Relaxed structures: Fm-3m CaTe(100) on I4/mmm Ca4As2O(001)

1 cell of CaTe(100) on 1 of Ca4As2O(001), with [01-1] along [010]; the film is strained by +0.7% and +0.7% in the plane and +0.0% along its normal. The learned potential PET-MAD placed the film on the substrate, for up to three pairs of terminations. DFT then relaxed up to 6 Å on each side of the interface, with the rest of the substrate held and the rest of the film rigid, and the same atoms of each slab alone.

The interface (6 As, 18 Ca, 3 O and 6 Te atoms), relaxed in r2SCAN+rVV10:
33
Lattice="4.5304 0 0 0 4.5304 0 0 0 53.76" pbc="T T F"
Ca 0.002 0.004 7.295
As 2.263 2.263 7.701
Ca 2.263 0 9.813
Ca 4.527 2.265 9.815
O 4.53 4.529 9.766
As 2.265 2.265 11.913
Ca 0 0 12.443
Ca 2.265 2.265 14.858
As 0 0 15.387
Ca 2.265 0 17.49
Ca 0 2.265 17.49
O 2.265 2.265 17.49
As 0 0 19.592
Ca 2.265 2.265 20.122
Ca 0 0 22.537
As 2.265 2.265 23.067
O 0 0 25.151
Ca 2.265 0 25.157
Ca 0 2.266 25.159
As 2.265 2.266 27.291
Ca 0 0 27.68
Ca 2.264 2.267 30.448
Te 4.529 0.002 30.678
Te 2.264 2.269 33.713
Ca 4.529 0.004 33.796
Te 4.529 0.004 36.918
Ca 2.264 2.269 36.918
Ca 4.529 0.004 40.096
Te 2.264 2.269 40.096
Te 0.001 0.005 43.243
Ca 2.271 2.272 43.294
Ca 0.003 0.003 46.329
Te 2.266 2.268 46.489

The strained slab of Fm-3m CaTe(100) alone (6 Ca and 6 Te atoms), relaxed in r2SCAN+rVV10:
12
Lattice="4.5304 0 0 0 4.5304 0 0 0 30.24" pbc="T T F"
Te 4.529 0.002 7.139
Ca 2.265 2.268 7.3
Ca 4.529 0.002 10.328
Te 2.263 2.268 10.383
Te 4.528 0.004 13.529
Ca 2.263 2.269 13.529
Ca 4.528 0.004 16.708
Te 2.263 2.269 16.708
Te 0 0.004 19.855
Ca 2.27 2.272 19.906
Ca 0.002 0.003 22.941
Te 2.265 2.268 23.101
